Relaxed structures from a DFT study of gaseous BCl2(dmae); name: dichloro(2-dimethylaminoethoxy)borane

They can include metastable forms and fragments. An ion may have rearranged or come apart. Learned potentials proposed many of the starting structures.

The neutral form of BCl2(dmae) (1 B, 4 C, 2 Cl, 10 H, 1 N and 1 O atoms, singlet), relaxed in ωB97X-D3(BJ):
19
pbc="F F F"
B 0.675 0.106 -1.329
Cl 1.775 -1.387 -1.552
Cl 1.551 1.632 -1.808
O -0.605 -0.044 -1.912
C -1.42 -0.865 -1.101
C -0.744 -0.951 0.286
N 0.256 0.155 0.28
C 1.356 -0.054 1.243
C -0.42 1.446 0.579
H -1.519 -1.875 -1.533
H -2.427 -0.419 -1.039
H -1.439 -0.834 1.131
H -0.191 -1.891 0.398
H 1.825 -1.025 1.053
H 2.101 0.738 1.091
H 0.965 -0.011 2.271
H 0.321 2.252 0.542
H -0.874 1.392 1.58
H -1.186 1.637 -0.18

The cation of BCl2(dmae) (1 B, 4 C, 2 Cl, 10 H, 1 N and 1 O atoms, charge +1, doublet), relaxed in ωB97X-D3(BJ):
19
pbc="F F F"
B 0.743 0.171 -1.247
Cl 1.649 -1.406 -1.662
Cl 1.489 1.654 -1.821
O -0.445 -0.328 -1.979
C -1.389 -0.919 -1.085
C -0.732 -0.959 0.292
N 0.254 0.171 0.274
C 1.365 -0.036 1.251
C -0.439 1.464 0.591
H -1.686 -1.905 -1.472
H -2.274 -0.258 -1.14
H -1.446 -0.838 1.118
H -0.177 -1.895 0.43
H 1.85 -0.999 1.055
H 2.09 0.778 1.127
H 0.954 -0.021 2.269
H 0.297 2.275 0.571
H -0.89 1.384 1.589
H -1.213 1.669 -0.159

The neutral form of BCl(dmae) (1 B, 4 C, 1 Cl, 10 H, 1 N and 1 O atoms, doublet), relaxed in ωB97X-D3(BJ):
18
pbc="F F F"
B -1.428 0.323 -0.616
Cl -2.662 1.241 0.358
O -1.629 -1.08 -0.731
C -0.397 -1.743 -0.902
C 0.71 -0.687 -0.728
N 0.067 0.391 0.071
C 0.72 1.701 -0.105
C 0.03 0.024 1.51
H -0.309 -2.552 -0.156
H -0.329 -2.202 -1.903
H 1.617 -1.059 -0.228
H 0.981 -0.249 -1.698
H 1.749 1.672 0.285
H 0.133 2.454 0.436
H 0.717 1.954 -1.173
H -0.511 0.806 2.056
H -0.514 -0.921 1.625
H 1.055 -0.075 1.899

The cation of BCl(dmae) (1 B, 4 C, 1 Cl, 10 H, 1 N and 1 O atoms, charge +1, singlet), relaxed in ωB97X-D3(BJ):
18
pbc="F F F"
B -1.434 0.201 -0.331
Cl -2.598 1.415 -0.021
O -1.615 -0.973 -0.926
C -0.393 -1.743 -0.956
C 0.713 -0.716 -0.714
N 0.05 0.348 0.125
C 0.635 1.703 -0.107
C 0.105 0.005 1.587
H -0.452 -2.518 -0.178
H -0.306 -2.228 -1.936
H 1.6 -1.111 -0.203
H 1.018 -0.242 -1.657
H 1.703 1.677 0.149
H 0.112 2.429 0.527
H 0.507 1.976 -1.163
H -0.493 0.737 2.144
H -0.303 -1.002 1.743
H 1.152 0.041 1.919

The anion of BCl(dmae) (1 B, 4 C, 1 Cl, 10 H, 1 N and 1 O atoms, charge -1, singlet), relaxed in ωB97X-D3(BJ):
18
pbc="F F F"
B -1.814 -0.675 0.556
Cl 2.817 1.227 -1.546
O -1.31 -0.686 1.844
C 0.067 -0.325 2.014
C 0.701 -0.467 0.641
N -0.418 -0.148 -0.282
C -0.246 -0.786 -1.602
C -0.558 1.319 -0.457
H 0.529 -0.995 2.756
H 0.129 0.706 2.403
H 0.984 -1.514 0.462
H 1.572 0.174 0.43
H 0.685 -0.417 -2.062
H -1.123 -0.543 -2.217
H -0.213 -1.876 -1.465
H 0.352 1.708 -0.943
H -1.458 1.507 -1.057
H -0.695 1.79 0.527
